Relaxed structures from a DFT study of B on Si's site at the 90° Shockley partial in Si (Fd-3m)

They can include metastable forms and reference structures, such as a clean host or a free molecule. Learned potentials proposed many of the starting structures, and made any amorphous part.

The defect in the dipole's cell (BSi575, charge +1), relaxed in r2SCAN:
576
Lattice="18.8602 -18.9094 0.0129 21.0645 18.9094 -0.0214 0 0 15.3992" pbc="T T T"
Si 19.633 -16.15 0.018
Si 21.826 -15.348 0.019
Si 15.061 -13.002 0.014
Si 21.735 -12.987 0.013
Si 17.283 -12.207 0.015
Si 23.923 -12.154 0.011
Si 10.547 -9.87 0.015
Si 17.257 -9.838 0.011
Si 23.905 -9.807 0.007
Si 19.483 -9.053 0.01
Si 19.519 -6.689 0.01
Si 26.151 -6.669 0.001
Si 8.261 -5.887 0.009
Si 15.068 -5.899 0.004
Si 21.747 -5.9 0.007
Si 28.366 -5.876 0.022
Si 15.168 -3.531 0.004
Si 21.858 -3.538 0.009
Si 28.467 -3.517 0.036
Si 3.678 -2.761 0.02
Si 17.442 -2.757 0.004
Si 24.092 -2.75 0.002
Si 17.742 -0.405 0.013
Si 1.071 0.393 0.029
Si 20.264 2.749 0.005
Si 34.007 2.695 0.014
Si 7.337 2.79 0.001
Si 13.744 2.895 0.015
Si 22.513 3.541 0.005
Si 36.215 3.541 0.004
Si 15.954 3.606 0.006
Si 29.36 5.819 0.023
Si 16.015 5.943 0.01
Si 22.621 5.902 0.004
Si 31.603 6.639 -0.003
Si 18.227 6.71 0.003
Si 24.866 6.674 0.006
Si 24.896 9.042 0.004
Si 11.642 9.066 -0.009
Si 18.248 9.06 0.007
Si 13.849 9.831 0.025
Si 20.458 9.847 0
Si 27.131 9.822 0.015
Si 20.42 12.206 -0.002
Si 27.105 12.199 0.002
Si 16.018 12.949 -0.007
Si 22.632 12.991 -0.004
Si 22.53 15.353 -0.007
Si 18.095 16.132 -0.008
Si 3.338 -0.401 0.08
Si 7.626 0.426 0.072
Si 29.341 3.424 0.056
Si 13.822 12.164 0.059
Si 30.649 -2.607 0.213
Si 13.35 0.612 0.262
B 31.144 -0.631 0.664
Si 11.134 0.615 1.254
Si 33.104 -0.611 1.553
Si 11.719 -3.428 1.805
Si 10.576 2.867 1.759
Si 16.312 -16.15 1.941
Si 18.517 -15.35 1.944
Si 18.414 -12.99 1.937
Si 25.02 -12.957 1.922
Si 13.889 -12.258 1.936
Si 20.624 -12.2 1.935
Si 13.89 -9.865 1.928
Si 20.595 -9.84 1.931
Si 27.186 -9.814 1.906
Si 16.128 -9.065 1.937
Si 29.404 -9.086 1.924
Si 9.431 -9.046 1.942
Si 22.805 -9.039 1.932
Si 29.399 -6.766 1.927
Si 16.166 -6.687 1.94
Si 22.839 -6.686 1.93
Si 9.435 -6.641 1.93
Si 18.412 -5.907 1.936
Si 25.055 -5.901 1.923
Si 11.686 -5.827 1.869
Si 4.831 -3.539 1.949
Si 18.521 -3.541 1.94
Si 25.155 -3.55 1.926
Si 33.72 -2.855 1.92
Si 20.772 -2.751 1.93
Si 27.37 -2.775 1.946
Si 14.057 -2.702 1.908
Si 21.054 -0.397 1.913
Si 27.686 -0.426 1.862
Si 23.325 0.389 1.861
Si 37.693 0.397 1.917
Si 23.627 2.741 1.918
Si 4.071 2.76 1.934
Si 16.968 2.757 1.937
Si 32.721 3.386 1.921
Si 19.195 3.544 1.933
Si 25.919 3.487 1.914
Si 6.225 3.608 1.904
Si 12.711 3.73 1.92
Si 32.716 5.797 1.916
Si 19.299 5.902 1.93
Si 25.991 5.864 1.921
Si 12.733 6.039 1.931
Si 14.949 6.742 1.935
Si 21.524 6.693 1.929
Si 8.341 6.771 1.861
Si 28.268 9.022 1.939
Si 14.951 9.072 1.947
Si 21.558 9.057 1.928
Si 17.153 9.85 1.931
Si 23.784 9.841 1.927
Si 17.112 12.196 1.929
Si 23.756 12.208 1.924
Si 19.309 12.988 1.924
Si 25.981 13.002 1.927
Si 19.201 15.341 1.916
Si 21.393 16.14 1.916
Si 21.067 18.5 1.926
Si 31.588 -5.99 2.01
Si 7.057 -2.71 1.956
Si 14.53 -0.373 2.01
Si 4.472 0.41 2
Si 16.749 0.4 1.962
Si 30.398 2.584 2.012
Si 28.253 6.621 1.96
Si 31.555 -3.667 2.07
Si 6.786 -0.343 2.106
Si 29.971 0.219 2.109
Si 11.232 -0.343 3.462
Si 34.157 0.301 3.589
Si 26.556 0.367 3.745
Si 9.468 3.684 3.695
Si 26.09 -9.065 3.838
Si 12.773 -9.036 3.845
Si 26.097 -6.735 3.849
Si 12.791 -6.635 3.824
Si 24.087 -2.754 3.843
Si 10.658 -2.651 3.753
Si 24.329 -0.399 3.809
Si 36.503 -0.416 3.762
Si 1.094 0.4 3.846
Si 33.965 2.679 3.813
Si 13.684 2.783 3.827
Si 22.528 3.536 3.845
Si 36.19 3.518 3.832
Si 22.633 5.903 3.849
Si 9.447 6.01 3.764
Si 31.605 6.626 3.85
Si 24.88 6.678 3.844
Si 24.913 9.056 3.847
Si 20.412 12.196 3.849
Si 27.148 12.246 3.848
Si 22.622 12.981 3.847
Si 22.513 15.341 3.841
Si 18.094 16.153 3.832
Si 19.639 -16.148 3.868
Si 21.829 -15.345 3.87
Si 15.052 -13.02 3.855
Si 21.728 -12.991 3.861
Si 17.277 -12.22 3.859
Si 23.923 -12.194 3.856
Si 10.545 -9.878 3.862
Si 17.257 -9.851 3.857
Si 23.889 -9.847 3.854
Si 19.483 -9.062 3.856
Si 19.523 -6.698 3.855
Si 28.312 -6.03 3.851
Si 15.052 -5.872 3.862
Si 21.748 -5.902 3.853
Si 8.323 -5.808 3.864
Si 28.338 -3.723 3.858
Si 34.793 -3.589 3.865
Si 15.128 -3.494 3.869
Si 21.859 -3.543 3.85
Si 8.309 -3.392 3.854
Si 3.655 -2.771 3.865
Si 17.422 -2.743 3.866
Si 3.327 -0.409 3.871
Si 17.728 -0.392 3.923
Si 13.429 0.425 3.901
Si 20.001 0.394 3.872
Si 20.277 2.749 3.855
Si 26.997 2.694 3.87
Si 7.292 2.893 3.856
Si 15.901 3.554 3.857
Si 29.361 5.792 3.905
Si 15.992 5.908 3.86
Si 18.209 6.688 3.853
Si 11.641 6.778 3.851
Si 18.237 9.041 3.852
Si 11.635 9.099 3.857
Si 13.854 9.83 3.876
Si 20.447 9.836 3.853
Si 27.153 9.853 3.856
Si 13.831 12.156 3.903
Si 16.012 12.973 3.857
Si 30.48 -2.874 4.023
Si 29.337 3.384 3.958
Si 7.697 0.602 4.122
Si 29.948 -0.606 4.43
Si 9.903 0.605 5.123
Si 27.742 -0.604 5.491
Si 10.443 2.851 5.627
Si 11.709 -3.437 5.738
Si 33.406 -0.419 5.686
Si 37.662 0.387 5.684
Si 8.355 6.751 5.714
Si 21.076 18.509 5.734
Si 16.284 -16.159 5.781
Si 18.497 -15.363 5.789
Si 18.403 -13 5.787
Si 25.019 -12.943 5.795
Si 13.932 -12.214 5.781
Si 20.614 -12.21 5.787
Si 20.584 -9.85 5.784
Si 13.91 -9.836 5.768
Si 27.192 -9.825 5.76
Si 9.43 -9.053 5.788
Si 16.145 -9.052 5.779
Si 22.793 -9.058 5.778
Si 29.4 -9.059 5.794
Si 9.434 -6.651 5.785
Si 16.18 -6.682 5.777
Si 22.821 -6.707 5.78
Si 29.396 -6.736 5.802
Si 31.604 -5.993 5.847
Si 18.424 -5.906 5.779
Si 25.032 -5.935 5.773
Si 11.68 -5.835 5.762
Si 4.816 -3.555 5.781
Si 25.104 -3.596 5.775
Si 18.537 -3.545 5.778
Si 27.315 -2.882 5.762
Si 20.788 -2.751 5.777
Si 33.7 -2.783 5.782
Si 7.027 -2.711 5.771
Si 14.017 -2.697 5.817
Si 21.084 -0.399 5.786
Si 4.312 0.405 5.823
Si 16.59 0.407 5.845
Si 23.33 0.398 5.763
Si 4.073 2.771 5.783
Si 16.955 2.752 5.785
Si 23.612 2.751 5.778
Si 19.191 3.537 5.776
Si 25.886 3.519 5.777
Si 32.85 3.494 5.776
Si 6.234 3.629 5.8
Si 12.657 3.586 5.753
Si 12.7 5.932 5.763
Si 19.297 5.899 5.778
Si 25.979 5.886 5.778
Si 32.777 5.87 5.77
Si 28.238 6.645 5.803
Si 14.913 6.701 5.784
Si 21.526 6.685 5.774
Si 14.932 9.044 5.799
Si 21.557 9.049 5.775
Si 28.262 9.035 5.784
Si 17.142 9.823 5.775
Si 23.784 9.829 5.773
Si 17.112 12.168 5.768
Si 23.752 12.197 5.769
Si 19.302 12.99 5.77
Si 25.975 12.987 5.771
Si 19.2 15.351 5.76
Si 21.396 16.146 5.764
Si 31.575 -3.672 5.906
Si 6.522 -0.376 5.884
Si 14.267 -0.335 5.946
Si 30.627 2.663 5.886
Si 31.216 0.353 6.152
Si 9.81 -0.375 7.31
Si 26.818 0.325 7.527
Si 10.408 -2.684 7.596
Si 24.483 -0.408 7.635
Si 34.507 0.372 7.584
Si 9.463 3.676 7.587
Si 9.438 6 7.642
Si 19.629 -16.151 7.716
Si 21.822 -15.352 7.718
Si 15.063 -12.999 7.712
Si 21.73 -12.991 7.712
Si 17.285 -12.205 7.714
Si 23.918 -12.162 7.711
Si 10.548 -9.871 7.715
Si 17.258 -9.837 7.711
Si 23.896 -9.817 7.707
Si 12.782 -9.057 7.696
Si 19.484 -9.053 7.709
Si 26.105 -9.034 7.685
Si 12.813 -6.67 7.674
Si 19.521 -6.689 7.71
Si 26.128 -6.693 7.7
Si 8.261 -5.889 7.709
Si 15.069 -5.899 7.703
Si 21.749 -5.899 7.706
Si 28.341 -5.924 7.722
Si 28.385 -3.579 7.731
Si 34.797 -3.626 7.683
Si 8.183 -3.514 7.698
Si 15.17 -3.531 7.703
Si 21.863 -3.537 7.707
Si 3.677 -2.76 7.719
Si 17.444 -2.757 7.703
Si 24.1 -2.749 7.699
Si 17.746 -0.406 7.71
Si 36.714 -0.408 7.658
Si 1.062 0.392 7.724
Si 19.987 0.395 7.689
Si 20.266 2.748 7.704
Si 27.034 2.688 7.667
Si 34.004 2.704 7.709
Si 7.337 2.79 7.701
Si 13.744 2.896 7.715
Si 22.517 3.538 7.703
Si 36.216 3.544 7.701
Si 15.952 3.609 7.706
Si 29.364 5.818 7.723
Si 16.013 5.947 7.711
Si 22.624 5.9 7.704
Si 31.608 6.637 7.697
Si 11.644 6.744 7.683
Si 18.226 6.712 7.702
Si 24.869 6.671 7.705
Si 24.897 9.04 7.703
Si 11.641 9.068 7.692
Si 18.246 9.062 7.704
Si 13.849 9.832 7.728
Si 20.456 9.848 7.699
Si 27.134 9.815 7.714
Si 20.418 12.208 7.696
Si 27.106 12.194 7.701
Si 16.019 12.947 7.689
Si 22.63 12.992 7.695
Si 22.528 15.354 7.691
Si 18.099 16.136 7.688
Si 3.332 -0.401 7.778
Si 7.625 0.426 7.772
Si 29.34 3.422 7.751
Si 13.822 12.165 7.763
Si 30.597 -2.851 7.868
Si 13.349 0.613 7.962
Si 31.127 -0.604 8.359
Si 11.134 0.616 8.954
Si 33.334 -0.6 9.351
Si 11.719 -3.428 9.505
Si 10.576 2.868 9.459
Si 16.309 -16.147 9.642
Si 18.516 -15.349 9.643
Si 18.413 -12.989 9.638
Si 25.02 -12.958 9.622
Si 13.891 -12.258 9.637
Si 20.623 -12.2 9.635
Si 13.89 -9.865 9.629
Si 20.594 -9.84 9.632
Si 27.186 -9.814 9.607
Si 16.129 -9.065 9.637
Si 29.405 -9.086 9.627
Si 9.431 -9.049 9.643
Si 22.804 -9.04 9.633
Si 29.4 -6.765 9.636
Si 16.166 -6.687 9.639
Si 22.837 -6.687 9.632
Si 9.435 -6.643 9.63
Si 18.413 -5.907 9.635
Si 25.054 -5.904 9.626
Si 11.686 -5.828 9.568
Si 25.15 -3.55 9.63
Si 4.83 -3.539 9.647
Si 18.523 -3.541 9.639
Si 33.743 -2.889 9.629
Si 20.775 -2.751 9.629
Si 14.057 -2.703 9.607
Si 21.058 -0.398 9.609
Si 27.639 -0.424 9.591
Si 23.332 0.387 9.555
Si 37.69 0.4 9.619
Si 23.63 2.738 9.618
Si 4.069 2.759 9.633
Si 16.968 2.757 9.635
Si 32.728 3.383 9.631
Si 19.195 3.544 9.631
Si 25.923 3.484 9.616
Si 6.224 3.607 9.604
Si 12.711 3.732 9.62
Si 32.716 5.797 9.62
Si 19.299 5.903 9.628
Si 25.993 5.861 9.621
Si 12.732 6.04 9.632
Si 14.947 6.746 9.638
Si 21.525 6.693 9.627
Si 8.341 6.771 9.562
Si 28.27 9.015 9.641
Si 21.557 9.057 9.627
Si 23.783 9.841 9.625
Si 17.153 9.85 9.63
Si 17.112 12.196 9.629
Si 23.755 12.208 9.623
Si 19.308 12.99 9.624
Si 25.981 13.002 9.625
Si 19.202 15.344 9.616
Si 21.393 16.142 9.616
Si 21.065 18.502 9.626
Si 31.594 -5.996 9.727
Si 27.368 -2.78 9.664
Si 7.055 -2.71 9.655
Si 14.531 -0.373 9.708
Si 4.467 0.41 9.699
Si 16.75 0.4 9.658
Si 30.385 2.638 9.742
Si 28.257 6.612 9.667
Si 14.948 9.078 9.653
Si 31.565 -3.671 9.81
Si 6.782 -0.343 9.805
Si 29.838 0.33 10.069
Si 11.233 -0.343 11.161
Si 34.213 0.331 11.388
Si 9.467 3.685 11.395
Si 26.091 -9.062 11.539
Si 12.772 -9.038 11.546
Si 12.791 -6.637 11.524
Si 10.658 -2.651 11.452
Si 24.303 -0.402 11.52
Si 36.535 -0.415 11.49
Si 1.089 0.4 11.55
Si 26.519 0.37 11.471
Si 33.97 2.698 11.534
Si 13.685 2.783 11.526
Si 22.528 3.536 11.543
Si 36.197 3.526 11.537
Si 22.633 5.902 11.547
Si 9.447 6.011 11.465
Si 24.88 6.677 11.543
Si 24.913 9.056 11.545
Si 20.412 12.196 11.549
Si 27.147 12.247 11.546
Si 22.622 12.982 11.546
Si 22.513 15.342 11.541
Si 18.101 16.15 11.538
Si 19.638 -16.147 11.568
Si 21.829 -15.345 11.569
Si 15.054 -13.016 11.558
Si 21.728 -12.991 11.561
Si 17.279 -12.218 11.56
Si 23.924 -12.193 11.556
Si 10.545 -9.88 11.563
Si 17.258 -9.85 11.558
Si 23.89 -9.846 11.555
Si 19.483 -9.062 11.556
Si 19.522 -6.698 11.556
Si 26.098 -6.733 11.553
Si 28.314 -6.025 11.56
Si 15.052 -5.873 11.562
Si 21.746 -5.903 11.555
Si 8.323 -5.808 11.562
Si 28.339 -3.716 11.577
Si 34.806 -3.605 11.582
Si 15.128 -3.495 11.568
Si 21.857 -3.545 11.552
Si 8.309 -3.392 11.553
Si 3.654 -2.77 11.564
Si 24.084 -2.757 11.551
Si 17.422 -2.744 11.564
Si 3.323 -0.409 11.571
Si 17.728 -0.392 11.619
Si 13.43 0.424 11.6
Si 20 0.394 11.568
Si 20.277 2.749 11.553
Si 26.994 2.694 11.578
Si 7.292 2.893 11.556
Si 15.902 3.553 11.555
Si 29.359 5.793 11.626
Si 15.993 5.908 11.559
Si 31.603 6.624 11.556
Si 18.209 6.688 11.552
Si 11.642 6.779 11.552
Si 18.237 9.042 11.552
Si 11.636 9.101 11.561
Si 13.852 9.837 11.586
Si 20.447 9.836 11.552
Si 27.153 9.853 11.554
Si 13.829 12.166 11.628
Si 16.017 12.962 11.563
Si 29.34 3.385 11.712
Si 30.473 -2.85 11.757
Si 7.697 0.602 11.821
Si 29.941 -0.598 12.314
Si 9.903 0.605 12.821
Si 27.694 -0.606 13.222
Si 10.444 2.85 13.327
Si 11.709 -3.437 13.437
Si 33.374 -0.432 13.429
Si 37.668 0.388 13.415
Si 8.356 6.755 13.415
Si 21.08 18.509 13.446
Si 16.287 -16.158 13.487
Si 18.5 -15.362 13.491
Si 18.404 -12.999 13.488
Si 25.02 -12.941 13.495
Si 13.925 -12.221 13.483
Si 20.616 -12.21 13.487
Si 20.585 -9.85 13.485
Si 13.907 -9.841 13.47
Si 27.196 -9.819 13.461
Si 9.429 -9.051 13.488
Si 16.142 -9.055 13.48
Si 22.794 -9.057 13.479
Si 29.402 -9.051 13.496
Si 9.433 -6.65 13.484
Si 16.177 -6.684 13.477
Si 22.82 -6.709 13.482
Si 29.403 -6.726 13.509
Si 18.422 -5.908 13.479
Si 25.031 -5.936 13.477
Si 11.68 -5.835 13.462
Si 4.816 -3.555 13.48
Si 25.103 -3.6 13.483
Si 18.534 -3.546 13.478
Si 27.312 -2.887 13.487
Si 20.784 -2.751 13.477
Si 33.704 -2.786 13.486
Si 7.027 -2.711 13.47
Si 14.018 -2.697 13.516
Si 21.07 -0.399 13.488
Si 4.312 0.405 13.522
Si 16.591 0.406 13.543
Si 23.309 0.401 13.47
Si 4.074 2.772 13.482
Si 16.955 2.75 13.483
Si 23.607 2.753 13.48
Si 19.191 3.537 13.475
Si 25.881 3.521 13.482
Si 32.834 3.477 13.494
Si 6.235 3.63 13.5
Si 12.657 3.584 13.453
Si 12.701 5.931 13.462
Si 19.297 5.899 13.477
Si 25.976 5.888 13.479
Si 32.768 5.857 13.476
Si 14.915 6.698 13.483
Si 21.526 6.685 13.473
Si 28.232 6.656 13.511
Si 14.935 9.039 13.5
Si 21.558 9.048 13.474
Si 28.259 9.043 13.486
Si 17.144 9.82 13.477
Si 23.784 9.83 13.472
Si 17.115 12.165 13.476
Si 23.752 12.197 13.468
Si 19.305 12.988 13.472
Si 25.975 12.988 13.47
Si 19.203 15.348 13.467
Si 21.398 16.145 13.467
Si 31.597 -5.949 13.565
Si 6.522 -0.376 13.583
Si 14.267 -0.335 13.645
Si 30.634 2.581 13.637
Si 31.558 -3.616 13.667
Si 31.206 0.249 14.13
Si 9.81 -0.375 15.008
Si 26.784 0.326 15.24
Si 10.408 -2.683 15.295
Si 24.462 -0.406 15.338
Si 34.474 0.354 15.319
Si 9.463 3.676 15.286
Si 9.439 6 15.341
Si 12.781 -9.056 15.396
Si 26.115 -9.016 15.384
Si 12.813 -6.67 15.373
Si 34.791 -3.623 15.393
Si 8.184 -3.513 15.397
Si 36.689 -0.415 15.375
Si 19.981 0.396 15.393
Si 27.032 2.689 15.37
Si 11.645 6.743 15.382
